Relaxed structures: amorphous Hf50Si29Nb11La10 oxide

A learned potential made each cell by melting and quenching, and DFT then relaxed it at 0 K.

A cell of the glass, with its volume free (Hf17La3Nb3O66Si10), relaxed in r2SCAN+rVV10:
99
Lattice="10.8894 0 0 0 10.8894 0 0 0 10.8894" pbc="T T T"
O 3.857 3.516 0.036
Si 1.996 6.906 0.121
O 2.292 8.486 0.135
O 8.143 5.417 0.242
O 5.554 0.592 0.254
O 0.451 6.432 0.252
Hf 3.704 1.583 0.421
O 1.67 1.74 0.757
Si 0.534 2.908 0.945
Hf 4.494 4.931 1.157
O 3.14 10.571 1.203
O 9.972 2.28 1.316
O 2.965 6.414 1.376
O 4.809 8.673 1.544
Hf 1.168 10.44 1.479
Hf 7.934 3.563 1.592
La 9.566 6.751 1.74
O 6.141 4.209 1.897
O 7.607 9.168 2.003
O 9.981 10.264 2.063
O 1.036 3.654 2.328
O 4.058 1.786 2.379
O 7.725 1.797 2.532
O 1.318 8.78 2.642
La 5.97 10.82 2.576
O 9.377 4.603 2.682
Hf 3.276 8.19 2.788
Si 8.843 9.477 2.939
Hf 9.633 1.232 3.02
O 7.518 6.581 2.988
O 0.947 0.924 3.074
O 3.625 4.342 3.112
Hf 2.393 2.354 3.353
O 0.335 6.261 3.744
O 4.599 6.785 3.688
O 9.543 8.273 3.745
O 3.918 9.967 3.711
O 8.465 10.634 4.044
Nb 10.781 4.474 4.105
Si 4.21 5.275 4.276
O 9.872 2.576 4.394
Nb 6.674 6.898 4.491
O 5.744 4.965 4.737
O 1.526 3.573 4.811
O 2.525 8.021 4.76
Hf 0.538 8.106 4.755
O 5.662 0.522 5.009
O 6.947 8.708 5.121
O 3.029 1.544 5.184
Nb 3.98 10.634 5.436
O 3.369 5.229 5.649
O 10.711 10.02 5.625
O 10.09 4.616 5.793
O 7.623 6.081 5.835
Hf 8.352 9.875 6.067
O 8.317 1.006 6.314
O 7.449 3.302 6.333
Hf 9.468 2.749 6.427
O 4.482 9.114 6.385
Hf 2.708 3.379 6.517
Hf 6.295 1.626 6.62
O 0.641 7.489 6.566
O 0.248 1.609 6.667
O 4.863 3.27 6.725
Hf 6.208 4.852 6.739
Si 0.438 0.028 6.861
La 2.768 7.097 7.115
O 5.363 6.611 7.249
O 2.082 10.628 7.17
O 4.504 0.658 7.324
O 8.69 8.31 7.253
O 1.6 4.654 7.578
O 6.851 10.324 7.572
Hf 5.74 8.473 7.943
Si 3.09 0.72 8.134
O 10.396 10.422 8.097
O 2.551 2.207 8.156
O 9.224 3.16 8.431
O 6.764 1.966 8.583
O 9.819 6.115 8.591
Si 8.997 7.48 8.588
O 3.982 8.39 8.834
O 6.976 4.578 8.873
O 7.435 7.114 9.121
Si 7.803 3.138 9.16
Hf 0.564 5.178 9.187
O 2.292 6.235 9.544
O 3.39 0.211 9.629
Si 10.056 10.059 9.648
Hf 6.886 0.2 9.654
O 9.652 8.469 9.724
O 6.063 9.3 9.812
Si 6.998 5.816 10.056
O 8.734 10.886 10.076
O 0.424 3.755 10.496
O 0.414 10.399 10.55
O 7.725 2.716 10.688
O 5.531 6.002 10.655
Hf 4.13 9.35 10.665

A cell of the glass, with its volume free (Hf16La4Nb4O66Si9), relaxed in r2SCAN+rVV10:
99
Lattice="11.18 0 0 0 11.18 0 0 0 11.18" pbc="T T T"
Hf 5.177 0.453 0.019
O 7.596 7.766 0.026
Hf 1.73 2.218 0.231
Si 3.307 9.249 0.203
O 4.164 7.879 0.332
O 0.066 0.864 0.673
O 6.192 10.058 0.74
O 3.537 1.349 0.795
O 9.152 4.991 0.775
O 6.114 2.035 0.894
Hf 7.6 3.381 0.917
O 2.907 3.658 1.22
O 0.46 3.631 1.33
O 8.953 10.499 1.317
Hf 7.578 8.956 1.661
O 3.35 9.817 1.733
Si 10.265 4.34 1.791
O 9.594 7.772 1.754
Hf 4.596 2.883 2.124
O 2.499 6.611 2.088
O 9.223 3.179 2.409
O 6.399 3.963 2.477
Hf 1.93 4.866 2.57
La 0.873 9.924 2.556
Hf 3.825 8.009 2.659
O 5.943 8.241 2.695
O 10.87 5.469 2.82
O 7.861 6.24 3.22
O 5.094 1.521 3.438
O 3.832 4.301 3.402
O 1.449 0.504 3.743
O 8.212 8.933 3.74
Hf 9.748 7.134 3.832
O 2.468 8.768 3.923
O 9.448 0.185 4.019
Hf 7.47 4.5 4.117
Hf 9.614 2.158 4.229
O 10.96 8.643 4.158
O 4.483 7.059 4.348
O 0.452 2.744 4.422
O 6.858 11.022 4.445
O 7.476 2.35 4.461
Hf 6.522 7.392 4.484
Si 6.185 1.306 4.593
O 1.812 5.134 4.614
Si 8.337 10.339 4.585
O 9.38 4.209 4.737
Si 1.534 1.526 4.957
O 3.008 2.195 5.152
Hf 3.878 5.333 5.194
O 6.126 5.402 5.188
O 8.427 7.004 5.513
O 10.832 6.438 5.556
Hf 0.147 4.483 5.674
La 1.478 8.107 5.916
O 5.443 1.569 6.016
O 6.258 8.622 6.017
O 9.79 2.138 6.204
O 8.562 9.993 6.156
O 1.042 1.047 6.415
Si 4.058 2.345 6.416
O 4.328 3.948 6.609
O 2.964 6.4 6.638
Si 7.389 9.217 6.991
O 1.289 3.876 7.187
Hf 9.377 6.627 7.248
O 9.785 4.643 7.27
O 3.372 1.863 7.77
Nb 9.171 2.802 7.777
O 11.169 7.113 7.941
O 1.298 9.577 7.949
O 7.96 1.337 7.961
O 7.367 3.856 7.955
O 8.034 8.103 7.963
O 6.567 10.235 7.997
Hf 1.408 2.047 8.148
La 3.053 5.126 8.576
Si 7.014 0.406 8.841
O 10.565 2.362 8.845
O 5.441 6.227 8.81
Nb 6.922 5.162 9.14
O 8.55 6.065 9.266
O 5.676 1.101 9.405
O 2.128 7.015 9.434
Si 0.54 7.039 9.494
O 10.265 10.828 9.536
Nb 0.809 10.115 9.57
O 1.616 0.68 9.731
O 1.974 3.264 9.793
La 5.864 8.459 9.841
O 7.793 11.013 10.134
O 10.825 8.297 10.165
O 4.073 10.114 10.23
O 11.082 5.856 10.392
O 6.57 4.465 10.798
O 8.768 2.169 11.048
Nb 9.483 0.437 11.117
Hf 9.494 6.917 11.141
O 1.702 9.352 11.139

A cell of the glass, with its volume free (Hf17La3Nb3O66Si10), relaxed in r2SCAN+rVV10:
99
Lattice="11.0664 0 0 0 11.0664 0 0 0 11.0664" pbc="T T T"
Hf 1.889 5.741 0.002
Hf 10.206 10.274 0.051
O 5.161 0.099 0.228
O 8.838 6.328 0.204
O 2.997 1.448 0.303
O 2.059 3.773 0.466
O 7.202 2.575 0.975
O 10.144 3.24 1.042
O 6.423 6.267 1.236
O 3.392 6.27 1.415
O 7.012 9.814 1.435
O 10.611 0.446 1.639
O 4.604 3.659 1.807
O 9.568 8.981 1.809
Hf 3.013 2.577 1.945
O 1.197 9.163 1.915
O 0.953 5.985 2.001
Hf 5.276 10.815 2.309
O 3.957 9.385 2.398
Hf 5.241 5.386 2.479
Si 8.078 9.301 2.547
Si 7.125 2.749 2.574
Hf 10.453 2.246 2.731
La 9.588 6.173 2.673
Si 2.372 6.258 2.729
Si 2.466 9.163 2.923
O 3.658 0.949 2.984
O 6.174 1.509 3.148
O 1.408 2.412 3.102
O 6.858 4.257 3.108
Hf 10.852 10.045 3.185
O 7.793 7.902 3.326
O 8.459 2.169 3.383
O 8.685 10.542 3.462
O 2.485 7.648 3.602
O 10.403 3.999 3.765
O 3.146 5.287 3.771
O 5.21 6.836 3.928
O 6.358 10.002 3.937
O 1.901 10.213 4.037
O 10.932 0.766 4.197
Hf 7.413 0.632 4.581
Hf 2.156 1.14 4.626
O 10.649 6.293 4.655
Hf 6.375 8.022 4.927
O 10.407 9.366 4.984
Si 10.837 4.77 5.14
O 3.191 2.758 5.185
Hf 3.627 6.726 5.423
O 4.605 9.083 5.529
O 1.165 4.356 5.827
O 7.843 6.894 5.75
O 6.03 0.5 6.06
O 8.695 0.927 6.146
Hf 10.505 11.018 6.05
O 0.885 1.455 6.218
O 9.679 4.356 6.245
Si 2.603 3.748 6.308
O 2.12 7.655 6.255
O 3.069 0.331 6.475
O 5.298 6.974 6.519
O 3.551 5.05 6.573
Nb 4.683 10.49 6.753
Nb 8.294 5.483 6.857
O 0.928 10.012 7.128
O 6.827 4.516 7.254
Si 1.326 8.441 7.391
O 2.508 2.926 7.738
Hf 1.503 0.874 8.036
O 0.071 7.638 7.999
O 8.164 10.114 7.965
O 10.458 0.723 8.073
Nb 8.528 0.777 8.258
O 5.174 9.788 8.358
La 5.143 5.701 8.479
O 8.804 6.201 8.472
O 2.446 8.634 8.607
O 6.807 1.213 8.942
O 3.329 0.733 9.114
O 8.823 2.911 9.295
O 0.954 2.217 9.577
O 4.943 3.176 9.635
O 3.044 5.154 9.574
Hf 10.161 7.056 9.628
Hf 2.989 3.044 9.751
O 6.543 7.346 9.925
La 6.861 9.655 9.982
O 0.796 10.276 9.961
Hf 6.875 2.865 10.126
O 6.9 4.863 10.121
O 0.088 5.242 10.123
Si 1.873 9.045 10.067
Hf 10.516 3.332 10.221
O 9.326 8.741 10.194
O 8.893 0.326 10.264
Si 3.686 0.166 10.604
O 1.137 7.682 10.623
O 3.125 9.718 10.848
Si 7.247 6.246 10.903

A cell of the glass, with its volume free (Hf16La4Nb4O66Si9), relaxed in r2SCAN+rVV10:
99
Lattice="11.0921 0 0 0 11.0921 0 0 0 11.0921" pbc="T T T"
O 8.833 0.249 0.115
Si 10.055 10.206 0.13
O 3.397 6.998 0.203
Si 1.543 0.731 0.616
O 4.541 9.593 0.603
O 4.194 1.655 0.657
O 6.038 6.086 0.671
Nb 2.758 8.661 0.724
O 0.965 8.111 0.784
O 0.119 11.08 0.831
Hf 0.231 3.979 0.9
Si 6.908 7.457 1.033
O 9.563 8.975 1.042
O 6.488 10.853 1.075
O 1.582 2.246 1.202
Hf 10.329 7.087 1.248
O 8.174 2.473 1.314
O 8.307 6.592 1.335
Hf 7.31 4.473 1.428
O 2.552 10.807 1.422
O 5.575 3.659 1.575
Hf 3.503 3.398 1.757
Nb 7.908 0.732 1.893
Hf 4.612 0.129 1.953
O 1.782 4.57 2.056
O 10.125 4.895 2.169
O 6.397 8.056 2.448
O 2.729 8.373 2.834
O 3.914 5.158 2.954
O 6.393 1.085 3.064
O 3.738 1.827 3.233
O 10.751 7.22 3.219
O 8.825 0.173 3.421
O 7.874 4.473 3.416
La 1.859 6.191 3.636
O 4.338 10.293 3.67
Hf 9.456 5.639 4.042
Si 3.368 9.13 4.142
Si 4.63 5.047 4.358
O 8.415 7.329 4.392
O 5.199 3.492 4.514
O 6.01 5.839 4.515
Hf 6.436 7.877 4.483
Si 4.257 2.092 4.763
La 9.593 9.265 4.79
Hf 7.068 0.527 4.902
O 4.322 8.05 4.903
O 7.218 9.663 4.854
O 0.186 5.212 5.039
O 2.163 9.578 5.182
Hf 7.072 4.202 5.395
O 5.25 1.036 5.479
O 7.807 2.333 5.489
O 3.606 5.451 5.543
O 3.172 2.66 5.781
O 8.745 4.996 5.848
O 8.789 0.139 6.325
O 10.862 2.917 6.285
Si 0.221 4.46 6.519
O 6.47 7.615 6.574
Si 1.605 9.555 6.749
O 0.055 10.038 6.731
Hf 9.245 2.076 6.914
O 5.88 4.402 7.05
Hf 3.646 4.023 7.199
O 1.712 4.507 7.17
O 8.988 8.625 7.159
La 4.266 7.548 7.337
O 1.784 8.024 7.26
O 10.562 5.288 7.679
O 2.494 10.556 7.695
Nb 9.483 10.203 8.059
O 8.253 3.136 8.26
Hf 7.281 8 8.382
O 3.768 2.523 8.512
O 9.597 1.029 8.625
O 3.399 5.686 8.628
O 5.413 9.009 8.705
Hf 7.315 4.895 8.779
La 0.977 6.33 8.848
O 8.433 6.496 8.912
O 7.786 10.035 8.919
O 5.878 6.444 8.977
Si 2.795 10.755 9.289
O 4.324 0.197 9.534
O 5.693 3.965 9.726
O 10.414 9.708 9.694
O 6.523 1.384 9.991
Nb 4.794 2.298 10.032
O 2.522 9.298 9.975
O 1.852 0.727 10.087
Hf 8.663 2.232 10.172
Hf 6.015 10.22 10.188
Hf 4.556 5.623 10.354
O 8.026 4.193 10.593
O 10.441 2.755 10.708
O 6.969 8.424 10.822
O 3.496 3.958 10.909
O 0.113 5.723 10.997

A cell of the glass, with its volume free (Hf17La2Nb4O67Si10), relaxed in r2SCAN+rVV10:
100
Lattice="11.2443 0 0 0 11.2443 0 0 0 11.2443" pbc="T T T"
O 9.736 1.453 0.034
O 0.159 5.094 0.008
Hf 0.566 1.127 0.112
O 2.277 2.756 0.147
O 0.869 7.888 0.24
Hf 3.919 10.748 0.466
O 3.284 5.205 0.647
O 8.979 4.107 0.726
Si 9.917 5.408 0.651
O 6.917 8.803 0.725
O 10.127 8.998 1.005
Nb 1.451 4.123 1.094
O 2.296 0.34 1.175
Si 7.057 0.438 1.326
O 7.311 2 1.449
O 0.122 2.9 1.542
O 5.6 11.05 1.64
Hf 9.365 2.455 1.753
O 4.937 3.688 1.849
O 11.037 0.541 2.112
O 10.305 6.013 2.09
O 2.42 7.144 2.067
O 4.017 9.266 2.199
Hf 0.146 7.652 2.29
O 7.994 10.797 2.309
Hf 6.035 9.062 2.596
Hf 9.895 10.285 2.615
O 2.05 4.471 2.799
Hf 3.78 5.543 2.8
O 5.595 6.945 2.932
O 1.076 9.598 2.939
Hf 1.808 0.369 3.167
O 3.614 1.555 3.307
O 9.884 8.43 3.448
Nb 4.969 2.734 3.512
O 9.115 2.392 3.713
Hf 2.696 8.474 3.75
O 7.202 4.77 4.144
O 0.85 7.272 4.139
O 7.291 8.475 4.058
O 0.868 1.588 4.285
O 4.301 4.183 4.331
O 5.864 10.683 4.271
O 3.379 6.629 4.43
O 2.969 10.539 4.469
Nb 6.814 6.545 4.587
O 9.743 10.757 4.591
O 6.3 2.141 4.834
O 4.478 8.767 5.048
Hf 10.35 1.444 5.129
Si 4.459 10.401 5.123
Hf 9.052 8.771 5.252
Hf 7.999 3.387 5.461
O 8.394 6.85 5.564
O 10.014 3.558 5.799
Si 0.649 7.386 5.77
Hf 6.724 0.43 5.998
O 2.051 8.2 6.045
O 8.422 1.464 6.087
O 5.706 6.441 6.074
O 10.666 8.319 6.249
O 4.782 -0.001 6.448
O 0.523 5.935 6.417
Hf 3.821 7.262 6.383
O 8.064 9.975 6.704
O 11.232 1.153 6.87
O 7.265 3.823 7.237
Hf 10.888 4.419 7.362
O 3.479 5.601 7.429
O 4.328 8.436 7.966
O 7.025 0.483 8.149
O 1.393 3.967 8.122
Si 8.231 10.634 8.207
Si 10.736 1.366 8.362
La 5.822 5.18 8.392
O 9.773 5.726 8.393
O 9.939 2.812 8.51
Si 2.578 4.917 8.621
O 9.568 0.185 8.655
O 7.286 6.975 8.809
Nb 9.032 7.129 9.265
O 0.67 1.415 9.432
O 3.75 4.068 9.375
O 7.966 9.438 9.351
O 10.39 8.5 9.544
Si 4.426 8.593 9.54
O 2.05 6.146 9.552
La 7.955 2.274 9.722
O 5.453 9.785 10.058
O 6.181 3.636 10.207
O 4.614 7.146 10.26
O 3.157 9.151 10.481
Si 6.979 9.704 10.64
O 0.481 10.47 10.798
Si 11.089 9.037 10.9
O 7.367 0.013 11.006
O 4.499 1.242 10.959
O 9.077 6.491 11.009
Hf 4.417 3.217 11.083
Hf 2.733 7.058 11.147

A cell of the glass, with its volume free (Hf16La4Nb4O66Si9), relaxed in r2SCAN+rVV10:
99
Lattice="10.971 0 0 0 10.971 0 0 0 10.971" pbc="T T T"
O 9.553 7.285 0.091
Hf 4.81 8.035 0.08
O 1.669 3.868 0.224
Nb 2.324 10.252 0.168
O 8.527 9.96 0.516
O 1.897 1.207 0.624
O 8.031 4.775 0.673
O 8.794 1.998 1.079
O 5.577 4.262 1.102
Si 4.538 2.993 1.212
O 3.712 9.701 1.207
O 10.586 5.094 1.293
O 5.797 1.875 1.394
Hf 9.967 10.96 1.469
Hf 7.342 3.271 1.903
Hf 1.694 4.88 1.9
Hf 9.916 6.83 1.993
O 1.183 10.232 2.019
O 3.297 6.019 2.146
O 5.17 7.811 2.102
O 3.317 3.236 2.235
O 0.865 7 2.342
La 5.855 10.348 2.281
O 10.08 8.937 2.628
O 8.228 10.739 2.962
O 4.156 0.652 3.146
Si 4.067 7.075 3.062
O 7.61 8.177 3.063
O 10.496 1.032 3.219
La 1.902 1.41 3.358
O 7.02 4.665 3.416
Nb 1.256 8.824 3.398
O 1.054 3.86 3.517
Si 8.712 9.266 3.504
O 7.868 2.273 3.58
O 3.026 8.241 3.584
O 9.256 6.441 3.968
Hf 6.933 6.574 4.225
O 4.915 6.516 4.334
O 1.197 10.159 4.63
Si 4.659 0.867 4.704
Hf 9.07 0.971 4.651
O 5.489 2.254 4.837
O 0.421 7.703 4.887
O 5.45 10.404 4.907
O 9.144 9.674 4.983
Hf 7.093 3.403 5.134
Si 1.226 4.278 5.095
O 2.501 5.296 5.126
Si 10.295 6.553 5.243
O 3.259 1.081 5.472
O 10.893 5.102 5.57
O 6.99 7.929 5.736
O 8.831 2.681 5.828
O 1.393 2.908 5.924
O 7.414 5.381 5.851
O 7.465 0.431 5.972
Nb 3.533 6.029 6.598
O 9.605 7.117 6.598
La 10.879 9.552 6.616
O 10.008 0.701 6.661
Hf 6.452 9.734 6.669
O 5.078 4.863 6.939
O 3.734 7.891 6.879
Hf 2.373 1.744 7.242
O 6.734 2.817 7.198
Hf 7.803 6.709 7.322
O 1.86 10.786 7.376
Hf 8.335 1.417 7.497
O 4.853 10.357 7.687
O 4.229 2.396 7.79
Si 5.392 3.531 7.814
O 2.529 5.501 7.872
Hf 3.118 9.392 8.117
O 6.764 8.155 8.209
O 1.205 8.351 8.179
O 7.453 10.598 8.336
O 9.492 8.697 8.766
O 1.755 2.302 9.051
O 8.049 5.639 9.053
O 5.822 3.82 9.329
O 0.173 6.071 9.402
La 5.501 0.904 9.525
O 8.02 1.729 9.531
Nb 0.027 7.91 9.566
O 3.216 0.066 9.653
O 10.002 3.268 9.886
Hf 7.725 9.025 9.949
O 3.175 8.59 9.965
O 4.601 6.237 10.333
Hf 9.67 5.125 10.355
Si 9.315 1.945 10.483
Hf 6.361 5.389 10.463
O 10.381 0.733 10.624
Si 2.215 2.489 10.567
O 3.89 2.544 10.733
O 5.899 9.836 10.669
O 6.805 7.426 10.821
O 0.752 9.137 10.827
